Relaxed surfaces of ScGaNb2O8 (Cm)

Miller indices refer to the conventional cell with roughly a = 12.9 Å, b = 3.9 Å, c = 6.7 Å, beta = 107.5°. A slab's termination, or an adsorbate's site, needn't be the most stable one. Unless it was free, the lattice is the bulk crystal's, which may come from another functional.

A (001) slab (2 Ga, 4 Nb, 16 O and 2 Sc atoms), relaxed in r2SCAN with the first 10 atoms held:
24
Lattice="3.8508 0 0 1.9254 6.3243 0 0 0 26.0619" pbc="T T F"
Nb 3.851 3.882 11.527
O 1.925 4.275 11.675
Sc 3.851 0.129 11.792
O 3.851 5.904 12.12
O 3.851 2.119 12.166
O 3.851 4.006 13.896
O 3.851 0.057 14.017
O 1.925 1.687 14.276
Ga 3.851 5.897 14.282
Nb 3.851 2.193 14.443
O 3.851 1.968 7.439
O 1.925 4.391 7.576
O 3.851 6.02 7.647
Ga 3.851 3.85 7.851
Nb 3.851 0.184 7.983
O 3.851 3.767 9.732
O 3.851 0.305 9.765
O 3.851 5.756 16.148
O 3.851 2.347 16.238
Nb 3.851 5.913 17.942
Sc 3.851 2.223 18.237
O 1.925 6.31 18.233
O 1.925 1.586 18.559
O 3.851 4.215 18.665

A (010) slab (6 Ga, 12 Nb, 48 O and 6 Sc atoms), relaxed in r2SCAN with the first 24 atoms held:
72
Lattice="6.7529 0 0 2.9828 12.0736 0 0 0 24.5271" pbc="T T F"
O 2.299 0.606 11.301
Nb 4.495 1.215 11.301
O 6.248 1.592 11.301
Sc 1.349 2.395 11.301
O 3.451 3.127 11.301
O 7.341 4.439 11.301
O 2.299 7.684 11.301
O 6.366 9.054 11.301
Ga 8.428 9.704 11.301
O 3.441 10.386 11.301
Nb 5.198 10.807 11.301
O 7.496 11.395 11.301
O 4.184 1.648 13.226
O 1.498 3.017 13.226
Ga 3.56 3.667 13.226
O 5.326 4.35 13.226
Nb 7.083 4.771 13.226
O 2.628 5.358 13.226
O 7.167 6.643 13.226
Nb 2.61 7.251 13.226
O 4.363 7.629 13.226
Sc 6.217 8.432 13.226
O 8.319 9.164 13.226
O 5.456 10.476 13.226
O 2.551 0.668 6.922
O 6.173 1.716 7.034
O 3.581 10.562 7.18
O 6.187 9.161 7.275
O 7.569 11.349 7.337
Sc 1.357 2.513 7.415
Nb 4.474 1.291 7.535
O 7.391 4.35 7.453
O 2.292 8.018 7.549
Nb 5.386 10.809 7.467
O 3.451 2.984 7.629
Ga 8.678 9.857 7.669
Nb 7.107 4.779 9.243
O 1.436 2.911 9.349
O 2.575 5.396 9.311
O 7.154 6.692 9.296
Nb 2.573 7.34 9.286
Sc 6.2 8.437 9.268
O 5.446 10.621 9.309
O 4.389 1.325 9.353
Ga 3.557 3.833 9.415
O 5.333 4.334 9.369
O 4.345 7.727 9.411
O 8.273 9.3 9.448
O 6.23 1.69 15.116
O 3.405 3.264 15.079
Ga 8.425 9.869 15.112
O 2.286 0.655 15.231
Nb 4.458 1.303 15.241
O 7.331 4.585 15.218
O 2.504 7.362 15.174
O 6.304 8.948 15.178
O 3.448 10.371 15.158
O 7.443 11.433 15.216
Sc 1.332 2.4 15.259
Nb 5.222 10.816 15.284
Ga 3.81 3.82 16.858
O 8.319 9.021 16.898
O 4.177 1.981 16.979
Nb 2.589 7.328 16.992
Nb 7.271 4.772 17.061
Sc 6.225 8.55 17.112
O 5.506 10.387 17.074
O 2.701 5.313 17.19
O 1.319 3.124 17.252
O 5.466 4.526 17.347
O 4.288 7.753 17.493
O 7.419 6.705 17.605

A (40-1) slab (4 Ga, 8 Nb, 32 O and 4 Sc atoms), relaxed in r2SCAN with the first 20 atoms held:
48
Lattice="3.8508 0 0 1.9254 13.0952 0 0 0 26.4548" pbc="T T F"
Nb 3.851 1.444 11.091
O 3.851 10.375 11.223
Ga 3.851 8.246 11.596
O 1.925 12.809 11.564
Sc 1.925 10.794 11.706
O 3.851 6.364 11.805
O 1.925 8.591 12.025
Nb 3.851 4.611 12.241
O 1.925 4.534 12.654
O 3.851 2.3 12.779
O 3.851 8.622 13.676
O 1.925 10.775 13.731
Nb 1.925 8.546 14.204
O 3.851 4.382 14.336
Ga 3.851 2.253 14.709
O 1.925 6.817 14.677
Sc 1.925 4.801 14.819
O 3.851 0.371 14.918
O 1.925 2.598 15.138
Nb 1.925 11.713 15.354
O 1.925 7.603 7.516
O 3.851 9.665 7.558
O 1.925 3.022 8.044
Nb 3.851 7.527 8.009
O 3.851 5.67 8.14
O 3.851 12.477 8.432
Sc 3.851 3.704 8.52
Ga 1.925 1.227 8.671
O 3.851 1.461 8.973
Nb 3.851 10.719 9.011
O 1.925 10.652 9.522
O 3.851 8.151 9.716
O 1.925 1.524 10.634
O 3.851 3.709 10.565
O 3.851 11.654 15.793
O 1.925 9.416 15.894
O 3.851 2.582 16.803
O 1.925 4.938 16.817
Nb 1.925 2.495 17.39
O 1.925 11.518 17.465
Ga 1.925 9.236 17.776
Sc 3.851 11.822 17.868
O 1.925 0.768 17.993
O 1.925 7.445 18.214
O 3.851 9.779 18.222
Nb 1.925 5.606 18.513
O 1.925 3.494 18.907
O 3.851 5.559 19.027

A (110) slab (3 Ga, 6 Nb, 24 O and 3 Sc atoms), relaxed in r2SCAN with the first 12 atoms held:
36
Lattice="6.6109 0 0 1.9256 6.4726 0 0 0 24.92" pbc="T T F"
O 7.165 2.515 11.119
O 2.571 4.717 11.535
Ga 2.577 2.565 11.732
O 2.696 0.687 11.94
Nb 4.505 5.361 12.068
O 4.387 2.999 12.246
O 6.191 4.771 12.637
Nb 6.121 2.501 12.822
O 5.965 0.719 12.936
Sc 8.096 5.196 13.18
O 1.554 2.982 13.403
O 3.568 5.37 13.801
O 1.855 2.034 7.627
O 3.791 4.273 7.792
O 3.839 0.163 7.986
Ga 3.663 2.07 8.238
O 5.497 2.554 8.417
Nb 5.49 4.876 8.43
O 7.283 4.302 8.837
Nb 0.693 2.086 9.075
O 0.451 0.301 9.334
Sc 2.554 4.795 9.422
O 2.738 2.615 9.828
O 4.723 5.058 10.098
O 5.803 2.694 14.719
O 8.049 5.381 15.194
Ga 1.706 2.824 15.396
O 1.782 1.011 15.634
O 3.366 3.471 15.911
Nb 3.391 5.696 15.903
Nb 5.217 2.968 16.413
O 5.112 5.073 16.69
O 7.114 3.447 16.781
Sc 7.131 5.67 16.882
O 4.96 1.306 17.113
O 2.424 5.761 17.471

A (001) slab (8 Ga, 16 Nb, 64 O and 8 Sc atoms), relaxed in r2SCAN with the first 40 atoms held:
96
Lattice="7.7016 0 0 0 12.6485 0 0 0 26.0619" pbc="T T F"
Nb 1.925 2.443 11.527
Nb 5.776 2.443 11.527
Nb 0 8.767 11.527
Nb 3.851 8.767 11.527
O 0 2.049 11.675
O 3.851 2.049 11.675
O 1.925 8.373 11.675
O 5.776 8.373 11.675
Sc 1.925 6.195 11.792
Sc 5.776 6.195 11.792
Sc 0 12.52 11.792
Sc 3.851 12.52 11.792
O 1.925 0.42 12.12
O 5.776 0.42 12.12
O 0 6.745 12.12
O 3.851 6.745 12.12
O 1.925 4.205 12.166
O 5.776 4.205 12.166
O 0 10.529 12.166
O 3.851 10.529 12.166
O 1.925 2.319 13.896
O 5.776 2.319 13.896
O 0 8.643 13.896
O 3.851 8.643 13.896
O 1.925 6.268 14.017
O 5.776 6.268 14.017
O 0 12.592 14.017
O 3.851 12.592 14.017
Ga 1.925 0.427 14.282
Ga 5.776 0.427 14.282
O 0 4.637 14.276
O 3.851 4.637 14.276
Ga 0 6.751 14.282
Ga 3.851 6.751 14.282
O 1.925 10.961 14.276
O 5.776 10.961 14.276
Nb 1.925 4.131 14.443
Nb 5.776 4.131 14.443
Nb 0 10.455 14.443
Nb 3.851 10.455 14.443
O 3.362 1.681 7.432
O 6.141 4.117 7.435
O 1.684 4.411 7.38
O 2.415 8.005 7.432
O 7.337 10.442 7.435
O 4.092 10.735 7.38
O 5.777 0.494 7.617
O 0.275 1.698 7.602
O 7.701 6.818 7.617
O 5.501 8.022 7.602
O 3.95 5.867 7.735
O 1.827 12.192 7.735
Ga 6.255 2.34 7.917
Ga 1.867 2.643 7.852
Ga 7.223 8.665 7.917
Ga 3.909 8.967 7.852
Nb 5.782 5.888 7.992
Nb 1.971 6.185 7.971
Nb 7.696 12.212 7.992
Nb 3.805 12.509 7.971
O 5.817 2.516 9.722
O 1.918 2.652 9.745
O 7.661 8.84 9.722
O 3.859 8.976 9.745
O 5.891 5.881 9.781
O 1.929 6.102 9.765
O 7.587 12.206 9.781
O 3.847 12.426 9.765
O 1.925 0.563 16.148
O 5.778 0.564 16.148
O 3.851 6.888 16.148
O 7.7 6.888 16.148
O 1.925 3.975 16.238
O 5.776 3.974 16.238
O 0.001 10.298 16.238
O 3.851 10.299 16.238
Nb 1.927 0.407 17.942
Nb 5.778 0.407 17.942
Nb 3.849 6.731 17.942
Nb 7.699 6.731 17.942
O 0.001 0.009 18.233
O 3.852 0.01 18.233
Sc 1.924 4.097 18.237
Sc 5.775 4.098 18.237
O 1.924 6.334 18.233
O 5.775 6.334 18.233
Sc 0.001 10.422 18.237
Sc 3.852 10.422 18.237
O 3.85 4.734 18.559
O 7.7 4.734 18.559
O 1.927 11.058 18.559
O 5.778 11.058 18.559
O 1.925 2.105 18.664
O 5.776 2.105 18.664
O 0 8.43 18.664
O 3.851 8.429 18.664
